Relaxed structures: Fm-3m NaCl(100) on F-43m TmNiSb(100)

5 cells of NaCl(100) on 4 of TmNiSb(100), with [031] along [01-1]; the film is strained by +0.4% and +0.4% in the plane and +0.1% along its normal. The learned potential PET-MAD placed the film on the substrate, for up to three pairs of terminations. DFT then relaxed up to 6 Å on each side of the interface, with the rest of the substrate held and the rest of the film rigid, and the same atoms of each slab alone.

The interface (35 Cl, 35 Na, 32 Ni, 32 Sb and 32 Tm atoms), relaxed in r2SCAN+rVV10:
166
Lattice="0 8.8151 0 -8.8151 0 0 0 0 57.6" pbc="T T F"
Ni -4.406 2.207 7.12
Ni -8.814 6.614 7.12
Sb -4.411 0.014 8.313
Tm -6.696 2.208 8.34
Tm -2.122 2.207 8.34
Sb -4.41 4.398 8.31
Sb -0.003 4.422 8.313
Tm -6.53 6.614 8.34
Tm -2.289 6.615 8.34
Sb -0.002 8.805 8.31
Ni -6.611 0.003 9.928
Ni -2.204 0.002 9.929
Ni -6.612 4.41 9.929
Ni -2.203 4.411 9.928
Tm -4.409 0.007 11.502
Sb -6.622 2.205 11.498
Sb -2.198 2.204 11.497
Tm -4.409 4.402 11.501
Tm -0.002 4.415 11.502
Sb -6.606 6.612 11.497
Sb -2.214 6.612 11.498
Tm -0.001 8.809 11.501
Ni -4.408 2.204 13.092
Ni 0 2.204 13.092
Ni -4.408 6.611 13.092
Ni 0 6.611 13.092
Sb -4.408 0 14.65
Sb 0 0 14.65
Tm -6.611 2.204 14.65
Tm -2.204 2.204 14.65
Sb -4.408 4.408 14.65
Sb 0 4.408 14.65
Tm -6.611 6.611 14.65
Tm -2.204 6.611 14.65
Ni -6.611 0 16.209
Ni -2.204 0 16.209
Ni -6.611 4.408 16.209
Ni -2.204 4.408 16.209
Tm -4.408 0 17.767
Tm 0 0 17.767
Sb -6.611 2.204 17.767
Sb -2.204 2.204 17.767
Tm -4.408 4.408 17.767
Tm 0 4.408 17.767
Sb -6.611 6.611 17.767
Sb -2.204 6.611 17.767
Ni -4.408 2.204 19.325
Ni 0 2.204 19.325
Ni -4.408 6.611 19.325
Ni 0 6.611 19.325
Sb -4.408 0 20.884
Sb 0 0 20.884
Tm -6.611 2.204 20.884
Tm -2.204 2.204 20.884
Sb -4.408 4.408 20.884
Sb 0 4.408 20.884
Tm -6.611 6.611 20.884
Tm -2.204 6.611 20.884
Ni -6.611 0 22.442
Ni -2.204 0 22.442
Ni -6.611 4.408 22.442
Ni -2.204 4.408 22.442
Tm -4.408 0 24
Tm 0 0 24
Sb -6.611 2.204 24
Sb -2.204 2.204 24
Tm -4.408 4.408 24
Tm 0 4.408 24
Sb -6.611 6.611 24
Sb -2.204 6.611 24
Ni -4.408 2.204 25.559
Ni 0 2.204 25.559
Ni -4.408 6.611 25.559
Ni 0 6.611 25.559
Sb -4.406 0.008 27.082
Tm -6.618 2.216 27.103
Tm -2.194 2.217 27.137
Tm -6.607 6.599 27.102
Tm -2.215 6.597 27.137
Sb -0.004 8.806 27.082
Sb -4.408 4.402 27.157
Sb -0.002 4.413 27.159
Ni -6.613 0 28.585
Ni -2.207 8.814 28.631
Ni -6.614 4.407 28.674
Ni -2.206 4.407 28.73
Tm -4.407 0.041 30.132
Tm -0.007 8.771 30.133
Sb -6.571 2.208 30.207
Sb -6.66 6.609 30.204
Sb -2.15 2.177 30.32
Tm -4.384 4.334 30.329
Tm -0.031 4.478 30.335
Sb -2.264 6.634 30.322
Ni -8.684 2.09 31.552
Ni -4.549 6.708 31.553
Cl -4.076 3.649 33.494
Cl -0.357 5.069 33.452
Na -6.625 4.353 33.596
Na -4.894 0.958 33.686
Cl -7.739 1.646 33.684
Na -1.593 2.546 33.723
Na -2.85 6.172 33.728
Cl -5.516 7.065 33.692
Na -8.367 7.758 33.664
Cl -2.226 8.77 33.856
Cl -6.638 4.358 36.414
Cl -8.363 7.829 36.449
Cl -4.909 0.886 36.458
Na -7.579 1.702 36.472
Cl -1.393 2.627 36.486
Na -4.02 3.51 36.46
Na -0.435 5.209 36.463
Cl -3.058 6.094 36.489
Na -5.693 7.012 36.473
Na -2.228 8.767 36.518
Na -4.873 0.832 39.254
Cl -7.518 1.714 39.254
Na -1.347 2.595 39.254
Cl -3.992 3.477 39.254
Na -6.637 4.359 39.254
Cl -0.466 5.24 39.254
Na -3.111 6.122 39.254
Cl -5.755 7.003 39.254
Na -8.4 7.885 39.254
Cl -2.229 8.766 39.254
Cl -4.873 0.832 42.031
Na -7.518 1.714 42.031
Cl -1.347 2.595 42.031
Na -3.992 3.477 42.031
Cl -6.637 4.359 42.031
Na -0.466 5.24 42.031
Cl -3.111 6.122 42.031
Na -5.755 7.003 42.031
Cl -8.4 7.885 42.031
Na -2.229 8.766 42.031
Na -4.873 0.832 44.809
Cl -7.518 1.714 44.809
Na -1.347 2.595 44.809
Cl -3.992 3.477 44.809
Na -6.637 4.359 44.809
Cl -0.466 5.24 44.809
Na -3.111 6.122 44.809
Cl -5.755 7.003 44.809
Na -8.4 7.885 44.809
Cl -2.229 8.766 44.809
Cl -4.871 0.832 47.575
Na -7.505 1.719 47.604
Cl -1.345 2.595 47.575
Na -3.979 3.482 47.604
Cl -6.634 4.358 47.575
Na -0.453 5.245 47.604
Cl -3.108 6.121 47.575
Na -5.742 7.008 47.604
Cl -8.397 7.884 47.575
Na -2.216 8.771 47.604
Na -4.868 0.832 50.31
Na -1.342 2.595 50.31
Na -6.631 4.358 50.31
Na -3.105 6.121 50.31
Na -8.394 7.884 50.31
Cl -7.514 1.712 50.416
Cl -3.988 3.475 50.416
Cl -0.462 5.238 50.416
Cl -5.751 7.001 50.416
Cl -2.225 8.764 50.416

The strained slab of Fm-3m NaCl(100) alone (35 Cl and 35 Na atoms), relaxed in r2SCAN+rVV10:
70
Lattice="0 8.8151 0 -8.8151 0 0 0 0 30.24" pbc="T T F"
Cl -7.529 1.707 6.737
Cl -4.001 3.47 6.739
Cl -0.479 5.233 6.743
Cl -5.769 6.991 6.742
Cl -2.243 8.758 6.738
Na -4.885 0.82 6.84
Na -1.363 2.589 6.846
Na -6.65 4.351 6.848
Na -3.119 6.114 6.847
Na -8.413 7.877 6.849
Na -7.53 1.704 9.539
Na -4.008 3.469 9.537
Na -0.486 5.231 9.541
Na -5.764 6.996 9.543
Na -2.25 8.763 9.543
Cl -4.885 0.821 9.573
Cl -1.365 2.587 9.575
Cl -6.652 4.348 9.577
Cl -3.125 6.115 9.577
Cl -8.417 7.877 9.576
Na -4.893 0.825 12.341
Cl -7.537 1.706 12.341
Na -1.367 2.588 12.341
Cl -4.011 3.47 12.341
Na -6.656 4.351 12.341
Cl -0.485 5.232 12.341
Na -3.13 6.114 12.341
Cl -5.774 6.995 12.341
Na -8.419 7.877 12.341
Cl -2.248 8.759 12.341
Cl -4.893 0.825 15.119
Na -7.537 1.706 15.119
Cl -1.367 2.588 15.119
Na -4.011 3.47 15.119
Cl -6.656 4.351 15.119
Na -0.485 5.232 15.119
Cl -3.13 6.114 15.119
Na -5.774 6.995 15.119
Cl -8.419 7.877 15.119
Na -2.248 8.759 15.119
Na -4.893 0.825 17.897
Cl -7.537 1.706 17.897
Na -1.367 2.588 17.897
Cl -4.011 3.47 17.897
Na -6.656 4.351 17.897
Cl -0.485 5.232 17.897
Na -3.13 6.114 17.897
Cl -5.774 6.995 17.897
Na -8.419 7.877 17.897
Cl -2.248 8.759 17.897
Cl -4.89 0.824 20.662
Na -7.525 1.712 20.692
Cl -1.364 2.587 20.662
Na -3.998 3.475 20.692
Cl -6.653 4.35 20.662
Na -0.472 5.238 20.692
Cl -3.127 6.114 20.662
Na -5.762 7.001 20.692
Cl -8.416 7.877 20.662
Na -2.236 8.764 20.692
Na -4.887 0.825 23.398
Na -1.361 2.588 23.398
Na -6.65 4.351 23.398
Na -3.124 6.114 23.398
Na -8.413 7.877 23.398
Cl -7.533 1.705 23.503
Cl -4.007 3.468 23.503
Cl -0.481 5.231 23.503
Cl -5.77 6.994 23.503
Cl -2.244 8.757 23.503
